Relaxed surfaces of NaCu3Ti4O12 (Im-3)

Miller indices refer to the conventional cell with roughly a = 7.3 Å. A slab's termination, or an adsorbate's site, needn't be the most stable one. Unless it was free, the lattice is the bulk crystal's, which may come from another functional.

A (110) slab (6 Cu, 2 Na, 24 O and 8 Ti atoms, net moment 2 μB), relaxed in r2SCAN with the first 20 atoms held:
40
Lattice="6.3708 0 0 -2.1783 5.9868 0 0 0 24.5551" pbc="T T F"
O 1.709 0.453 6.237
O 4.351 4.225 6.237
O 4.308 1.445 6.449
Na 2.206 2.917 7.007
Cu -2.007 5.867 7.053
Ti 3.219 0.063 7.152
Ti 5.234 2.94 7.152
O 0.294 4.255 7.593
O 0.215 1.52 7.952
O 2.837 5.265 7.952
O 2.79 0.898 8.725
O 4.302 3.058 8.725
O 1.661 3.298 9.58
Ti 1.166 1.414 9.679
Cu 4.351 1.414 9.679
Cu 0.077 4.408 9.679
Ti 3.262 4.408 9.679
O -1.507 5.517 9.777
O -0.425 1.918 10.678
O 2.245 5.73 10.678
O 2.207 1.192 11.357
O 3.826 3.505 11.357
O 0.051 4.425 11.661
Cu 2.248 2.887 12.244
Ti -1.005 2.908 12.261
Na -2.037 5.888 12.268
Ti 1.116 5.937 12.261
O 4.473 1.329 12.984
O 0.703 2.252 13.201
O 2.317 4.556 13.201
O 2.195 0.04 13.964
O 4.906 3.911 13.964
Ti 1.107 1.585 14.824
Ti 3.081 4.405 14.824
Cu 0.046 4.429 14.883
Cu 4.451 1.344 14.98
O 6.047 0.227 15.091
O 2.88 2.444 15.187
O 0.066 2.796 15.717
O 1.587 4.969 15.717

A (110) slab with O added as an adsorbate (6 Cu, 2 Na, 25 O and 8 Ti atoms, net moment 2 μB), relaxed in r2SCAN with the first 20 atoms held:
41
Lattice="6.3708 0 0 -2.1783 5.9868 0 0 0 24.5551" pbc="T T F"
O 0.09 2.782 6.307
O 1.609 4.951 6.307
O 2.893 2.436 6.855
O 6.056 0.221 6.955
Cu 4.458 1.34 7.091
Cu 0.058 4.42 7.14
Ti 1.119 1.571 7.199
Ti 3.098 4.398 7.199
O 2.212 0.029 8.066
O 4.922 3.898 8.066
O 0.698 2.255 8.821
O 2.312 4.56 8.821
O 4.481 1.323 9.093
Ti -0.932 2.883 9.768
Cu 2.253 2.883 9.768
Na -2.021 5.877 9.768
Ti 1.164 5.877 9.768
O 0.025 4.444 10.443
O 2.211 1.267 10.678
O 3.758 3.476 10.678
O -0.406 1.907 11.332
O 2.271 5.717 11.323
Cu 4.373 1.389 12.301
Ti 3.273 4.406 12.312
O -1.492 5.501 12.298
Ti 1.171 1.401 12.407
O 1.694 3.28 12.447
Cu 0.121 4.39 12.416
O 2.813 0.887 13.328
O 4.308 3.045 13.284
O 0.274 1.538 14.134
O 2.814 5.256 14.089
O 0.272 4.29 14.374
Ti 5.262 2.984 14.842
Ti 3.416 0.028 14.9
Na 2.261 2.933 14.986
Cu -2.014 5.849 15.004
O 4.356 1.475 15.557
O 4.357 4.209 15.807
O 1.65 0.55 15.929
O 0.327 5.682 16.587

A (110) slab with O added as an adsorbate (6 Cu, 2 Na, 25 O and 8 Ti atoms, net moment 2 μB), relaxed in r2SCAN with the first 20 atoms held:
41
Lattice="6.3708 0 0 -2.1783 5.9868 0 0 0 24.5551" pbc="T T F"
O 1.709 0.453 6.237
O 4.351 4.225 6.237
O 4.308 1.445 6.449
Na 2.206 2.917 7.007
Cu -2.007 5.867 7.053
Ti 3.219 0.063 7.152
Ti 5.234 2.94 7.152
O 0.294 4.255 7.593
O 0.215 1.52 7.952
O 2.837 5.265 7.952
O 2.79 0.898 8.725
O 4.302 3.058 8.725
O 1.661 3.298 9.58
Ti 1.166 1.414 9.679
Cu 4.351 1.414 9.679
Cu 0.077 4.408 9.679
Ti 3.262 4.408 9.679
O -1.507 5.517 9.777
O -0.425 1.918 10.678
O 2.245 5.73 10.678
O 2.195 1.203 11.366
O 3.813 3.51 11.364
O 0.061 4.438 11.667
Ti -1.003 2.857 12.231
Na -2.049 5.9 12.226
Cu 2.23 2.901 12.259
Ti 1.074 5.942 12.289
O 4.49 1.356 12.991
O 0.687 2.265 13.216
O 2.306 4.569 13.258
O 4.894 3.917 13.924
O 2.261 0.056 13.99
Ti 3.292 4.356 14.726
Ti 1.093 1.607 14.861
Cu 0.046 4.423 14.936
Cu 4.371 1.265 15.007
O 6.055 0.159 15.098
O 2.824 2.536 15.182
O 0.06 2.758 15.748
O 1.544 4.915 16.026
O 3.64 0.212 16.425

A (110) slab with O added as an adsorbate (6 Cu, 2 Na, 25 O and 8 Ti atoms, net moment 2 μB), relaxed in r2SCAN with the first 20 atoms held:
41
Lattice="6.3708 0 0 -2.1783 5.9868 0 0 0 24.5551" pbc="T T F"
O 1.709 0.453 6.237
O 4.351 4.225 6.237
O 4.308 1.445 6.449
Na 2.206 2.917 7.007
Cu -2.007 5.867 7.053
Ti 3.219 0.063 7.152
Ti 5.234 2.94 7.152
O 0.294 4.255 7.593
O 0.215 1.52 7.952
O 2.837 5.265 7.952
O 2.79 0.898 8.725
O 4.302 3.058 8.725
O 1.661 3.298 9.58
Ti 1.166 1.414 9.679
Cu 4.351 1.414 9.679
Cu 0.077 4.408 9.679
Ti 3.262 4.408 9.679
O -1.507 5.517 9.777
O -0.425 1.918 10.678
O 2.245 5.73 10.678
O 2.205 1.204 11.362
O 3.816 3.521 11.37
O 0.044 4.43 11.655
Ti -0.999 2.885 12.225
Cu 2.243 2.903 12.269
Na -2.045 5.888 12.279
Ti 1.101 5.918 12.272
O 4.494 1.329 12.954
O 0.676 2.277 13.193
O 2.263 4.549 13.284
O 2.2 0.065 13.941
O 4.877 3.917 13.984
Ti 1.108 1.623 14.82
Ti 3.223 4.372 14.846
Cu 4.452 1.313 14.912
Cu 0.029 4.479 14.9
O 6.069 0.258 15.034
O 2.913 2.39 15.105
O 0.183 2.876 15.744
O 1.511 5.278 15.785
O 2.355 4.519 16.578

A (110) slab with O2H added as an adsorbate (6 Cu, 1 H, 2 Na, 26 O and 8 Ti atoms, net moment 1 μB), relaxed in r2SCAN with the first 20 atoms held:
43
Lattice="6.3708 0 0 -2.1783 5.9868 0 0 0 24.5551" pbc="T T F"
O 0.09 2.782 6.307
O 1.609 4.951 6.307
O 2.893 2.436 6.855
O 6.056 0.221 6.955
Cu 4.458 1.34 7.091
Cu 0.058 4.42 7.14
Ti 1.119 1.571 7.199
Ti 3.098 4.398 7.199
O 2.212 0.029 8.066
O 4.922 3.898 8.066
O 0.698 2.255 8.821
O 2.312 4.56 8.821
O 4.481 1.323 9.093
Ti -0.932 2.883 9.768
Cu 2.253 2.883 9.768
Na -2.021 5.877 9.768
Ti 1.164 5.877 9.768
O 0.025 4.444 10.443
O 2.211 1.267 10.678
O 3.758 3.476 10.678
O -0.402 1.905 11.312
O 2.276 5.705 11.296
O -1.45 5.474 12.245
Cu 4.387 1.372 12.293
Cu 0.071 4.404 12.313
Ti 1.233 1.416 12.437
O 1.589 3.35 12.38
Ti 3.245 4.402 12.387
O 2.804 0.874 13.277
O 4.281 3.025 13.267
O 2.844 5.349 13.995
O 0.202 1.538 14.084
O 0.089 4.365 14.106
Ti 5.226 2.947 14.851
Cu -2.028 5.882 14.958
Ti 1.094 5.967 15.003
O 4.29 1.464 15.592
O 1.677 0.395 15.824
O 4.305 4.234 15.77
Na 2.418 2.649 16.275
O 1.432 4.608 16.381
O 0.292 3.769 16.689
H -0.428 4.425 16.812

A (110) slab with O2H added as an adsorbate (6 Cu, 1 H, 2 Na, 26 O and 8 Ti atoms, net moment 1 μB), relaxed in r2SCAN with the first 20 atoms held:
43
Lattice="6.3708 0 0 -2.1783 5.9868 0 0 0 24.5551" pbc="T T F"
O 0.09 2.782 6.307
O 1.609 4.951 6.307
O 2.893 2.436 6.855
O 6.056 0.221 6.955
Cu 4.458 1.34 7.091
Cu 0.058 4.42 7.14
Ti 1.119 1.571 7.199
Ti 3.098 4.398 7.199
O 2.212 0.029 8.066
O 4.922 3.898 8.066
O 0.698 2.255 8.821
O 2.312 4.56 8.821
O 4.481 1.323 9.093
Ti -0.932 2.883 9.768
Cu 2.253 2.883 9.768
Na -2.021 5.877 9.768
Ti 1.164 5.877 9.768
O 0.025 4.444 10.443
O 2.211 1.267 10.678
O 3.758 3.476 10.678
O -0.402 1.901 11.299
O 2.259 5.72 11.315
O -1.442 5.47 12.25
Cu 4.394 1.398 12.314
Cu 0.089 4.404 12.32
Ti 1.167 1.417 12.377
O 1.595 3.339 12.392
Ti 3.293 4.351 12.418
O 2.795 0.942 13.287
O 4.298 3.058 13.299
O 0.123 1.503 13.981
O 0.144 4.388 14.112
O 2.789 5.253 14.079
Ti 3.191 0.072 14.903
Cu -2.055 5.891 14.934
Ti -1.04 2.924 15.044
Na 2.338 2.972 15.319
O 4.262 1.46 15.576
O 1.643 0.522 15.727
O 4.384 4.292 15.79
O 0.38 3.104 16.376
O 0.753 4.47 16.672
H -0.11 4.873 16.896

A (110) slab (6 Cu, 2 Na, 24 O and 8 Ti atoms, net moment 2 μB), relaxed in r2SCAN with the first 20 atoms held:
40
Lattice="6.3708 0 0 -2.1783 5.9868 0 0 0 24.5551" pbc="T T F"
O 0.09 2.782 6.307
O 1.609 4.951 6.307
O 2.893 2.436 6.855
O 6.056 0.221 6.955
Cu 4.458 1.34 7.091
Cu 0.058 4.42 7.14
Ti 1.119 1.571 7.199
Ti 3.098 4.398 7.199
O 2.212 0.029 8.066
O 4.922 3.898 8.066
O 0.698 2.255 8.821
O 2.312 4.56 8.821
O 4.481 1.323 9.093
Ti -0.932 2.883 9.768
Cu 2.253 2.883 9.768
Na -2.021 5.877 9.768
Ti 1.164 5.877 9.768
O 0.025 4.444 10.443
O 2.211 1.267 10.678
O 3.758 3.476 10.678
O -0.396 1.895 11.32
O 2.276 5.712 11.321
Cu 4.394 1.385 12.298
O -1.469 5.49 12.307
Ti 1.153 1.403 12.367
Cu 0.127 4.372 12.448
Ti 3.267 4.423 12.368
O 1.697 3.273 12.462
O 2.822 0.881 13.291
O 4.331 3.035 13.29
O 0.217 1.517 14.085
O 2.842 5.266 14.084
O 0.321 4.237 14.477
Ti 3.227 0.069 14.876
Ti 5.232 2.929 14.875
Cu -2.002 5.864 14.981
Na 2.216 2.911 15.067
O 4.311 1.442 15.594
O 1.713 0.456 15.79
O 4.352 4.221 15.789
